Relaxed structures: Fm-3m Pt(100) on Pnma Ca2SiO4(100)

9 cells of Pt(100) on 2 of Ca2SiO4(100), with [02-1] along [01-1]; the film is strained by +2.6% and −4.3% in the plane and +1.7% along its normal. The learned potential PET-MAD placed the film on the substrate, for up to three pairs of terminations. DFT then relaxed up to 6 Å on each side of the interface, with the rest of the substrate held and the rest of the film rigid, and the same atoms of each slab alone.

The interface (Ca32O64Pt54Si16), relaxed in r2SCAN+rVV10:
166
Lattice="5.0723 6.7451 0 -5.0723 6.7451 0 0 0 46.08" pbc="T T F"
Ca -2.782 5.062 6.533
Ca 2.29 5.062 6.533
O 1.532 3.062 6.893
O -3.544 7.059 6.891
O 1.528 7.059 6.891
O 1.532 9.807 6.893
Si -2.964 8.432 7.59
Si 2.108 8.432 7.59
O -1.367 8.431 7.791
O 3.705 8.431 7.791
O -1.479 5.06 8.226
O 3.593 5.06 8.226
Ca -0.056 3.319 8.659
Ca -0.057 6.8 8.662
Ca 5.015 6.8 8.662
Ca -0.056 10.064 8.659
O -3.665 8.432 9.105
O 1.408 8.431 9.105
O -3.797 5.059 9.62
O 1.275 5.059 9.62
Si -2.182 5.059 9.748
Si 2.891 5.059 9.748
O -1.531 3.753 10.481
O -1.532 6.364 10.483
O 3.541 6.364 10.483
O -1.531 10.498 10.481
Ca -2.501 8.432 11.052
Ca 2.571 8.432 11.052
Ca 0.053 5.059 11.75
Ca 0.053 11.804 11.75
O 1.028 3 12.38
O -4.044 7.117 12.38
O 1.028 7.117 12.38
O 1.028 9.745 12.38
Si 0.366 1.686 13.119
Si 0.366 8.431 13.119
O -1.26 1.686 13.161
O -1.26 8.431 13.161
O -1.026 5.059 13.763
O -1.026 11.804 13.763
Ca -2.536 3.373 14.2
Ca 2.536 3.373 14.2
Ca -2.536 6.745 14.2
Ca 2.536 6.745 14.2
O 1.026 1.686 14.638
O 1.026 8.431 14.638
O 1.26 5.059 15.239
O 1.26 11.804 15.239
Si -0.366 5.059 15.281
Si -0.366 11.804 15.281
O -1.028 3.745 16.02
O -1.028 6.373 16.02
O 4.044 6.373 16.02
O -1.028 10.49 16.02
Ca -0.053 1.686 16.651
Ca -0.053 8.431 16.651
Ca -2.59 5.059 17.337
Ca 2.483 5.059 17.337
O 1.508 3 17.967
O -3.564 7.117 17.967
O 1.508 7.117 17.967
O 1.508 9.745 17.967
Si -2.902 8.431 18.706
O -1.276 8.431 18.748
Si 2.17 8.431 18.706
O 3.796 8.431 18.748
O -1.51 5.059 19.35
O 3.563 5.059 19.35
Ca 0 0 19.787
Ca 0 3.373 19.787
Ca 0 6.745 19.787
Ca 0 10.118 19.787
O -3.563 8.431 20.224
O 1.51 8.431 20.224
O -3.796 5.059 20.826
O 1.276 5.059 20.826
Si -2.17 5.059 20.868
Si 2.902 5.059 20.868
O -1.508 3.745 21.607
O -1.508 6.373 21.607
O 3.564 6.373 21.607
O -1.508 10.49 21.607
Ca -2.483 8.431 22.237
Ca 2.59 8.431 22.237
Ca 0.037 5.057 22.927
Ca 0.035 11.804 22.929
O 1.015 2.992 23.508
O -4.055 7.106 23.496
O 1.005 7.125 23.482
O 0.998 9.748 23.498
Si 0.361 1.673 24.224
Si 0.358 8.43 24.226
O 3.813 8.407 24.345
O -1.26 8.431 24.375
O -1.119 5.116 24.901
O -1.073 11.77 24.985
Ca 2.476 6.693 25.326
Ca 2.501 3.374 25.388
Ca -2.567 6.721 25.382
Ca 2.47 10.167 25.358
O 1.071 1.659 25.722
O 1.059 8.418 25.727
O 1.216 5.023 26.136
O -3.86 5.144 26.296
Si -0.368 4.963 26.375
Si -0.372 11.807 26.477
O -0.98 3.588 26.957
O -0.928 6.269 27.247
O 3.925 6.335 27.224
O -0.871 10.438 27.245
Ca -0.165 1.653 27.478
Ca -0.157 8.348 27.523
Pt 3.013 6.087 29.215
Pt -0.829 6.14 29.421
Pt -0.604 10.604 29.434
Pt 1.049 4.079 29.647
Pt -3.125 4.798 29.687
Pt 1.514 8.152 29.728
Pt -2.456 8.616 29.681
Pt -1.268 2.715 29.865
Pt -4.619 7.106 29.896
Pt 1.379 6.071 31.412
Pt -0.424 8.331 31.525
Pt -2.575 6.724 31.645
Pt 0.748 2.298 31.747
Pt -0.884 4.62 31.669
Pt 3.577 7.505 31.703
Pt 1.84 9.82 31.747
Pt -2.11 10.55 31.656
Pt 0.134 11.942 31.673
Pt 1.095 4.198 33.632
Pt 3.341 5.657 33.635
Pt -0.558 6.428 33.605
Pt -4.521 7.112 33.647
Pt 1.654 7.88 33.599
Pt -2.284 8.623 33.634
Pt -1.166 2.662 33.666
Pt -2.825 4.913 33.678
Pt -0.052 10.13 33.66
Pt 0.852 2.271 35.615
Pt -0.838 4.519 35.615
Pt 1.416 6.018 35.615
Pt -2.529 6.768 35.615
Pt 3.67 7.517 35.615
Pt -0.275 8.267 35.615
Pt 1.98 9.766 35.615
Pt -1.965 10.515 35.615
Pt 0.289 12.014 35.615
Pt -1.123 2.646 37.607
Pt 1.132 4.145 37.607
Pt -2.813 4.895 37.607
Pt 3.386 5.644 37.607
Pt -0.559 6.394 37.607
Pt -4.504 7.143 37.607
Pt 1.696 7.893 37.607
Pt -2.25 8.642 37.607
Pt 0.005 10.141 37.607
Pt 0.847 2.273 39.55
Pt -0.844 4.521 39.55
Pt 1.411 6.02 39.55
Pt -2.534 6.77 39.55
Pt 3.665 7.519 39.55
Pt -0.28 8.269 39.55
Pt 1.974 9.768 39.55
Pt -1.971 10.517 39.55
Pt 0.284 12.016 39.55

The strained slab of Fm-3m Pt(100) alone (Pt54), relaxed in r2SCAN+rVV10:
54
Lattice="5.0723 6.7451 0 -5.0723 6.7451 0 0 0 23.04" pbc="T T F"
Pt -1.139 2.643 6.616
Pt 1.116 4.141 6.616
Pt -2.829 4.89 6.616
Pt 3.37 5.641 6.616
Pt -0.575 6.39 6.617
Pt -4.521 7.141 6.616
Pt 1.679 7.89 6.617
Pt -2.266 8.639 6.616
Pt -0.011 10.136 6.616
Pt 0.835 2.268 8.562
Pt -0.855 4.517 8.562
Pt 1.399 6.015 8.561
Pt -2.547 6.765 8.56
Pt 3.653 7.514 8.561
Pt -0.292 8.264 8.561
Pt 1.962 9.763 8.562
Pt -1.982 10.512 8.561
Pt 0.272 12.011 8.56
Pt -1.134 2.643 10.539
Pt 1.12 4.141 10.538
Pt -2.826 4.891 10.538
Pt 3.374 5.64 10.538
Pt -0.571 6.39 10.538
Pt -4.516 7.139 10.538
Pt 1.683 7.889 10.539
Pt -2.262 8.638 10.538
Pt -0.008 10.137 10.538
Pt 0.84 2.268 12.512
Pt -0.851 4.516 12.512
Pt 1.403 6.015 12.512
Pt -2.542 6.764 12.512
Pt 3.658 7.514 12.512
Pt -0.287 8.263 12.512
Pt 1.967 9.762 12.512
Pt -1.978 10.511 12.512
Pt 0.276 12.01 12.512
Pt -1.135 2.643 14.504
Pt 1.119 4.142 14.504
Pt -2.826 4.891 14.504
Pt 3.374 5.641 14.504
Pt -0.571 6.39 14.504
Pt -4.517 7.14 14.504
Pt 1.683 7.889 14.504
Pt -2.262 8.639 14.504
Pt -0.008 10.138 14.504
Pt 0.835 2.269 16.447
Pt -0.856 4.518 16.447
Pt 1.398 6.017 16.447
Pt -2.547 6.766 16.447
Pt 3.653 7.516 16.447
Pt -0.293 8.265 16.447
Pt 1.962 9.764 16.447
Pt -1.983 10.514 16.447
Pt 0.271 12.012 16.447
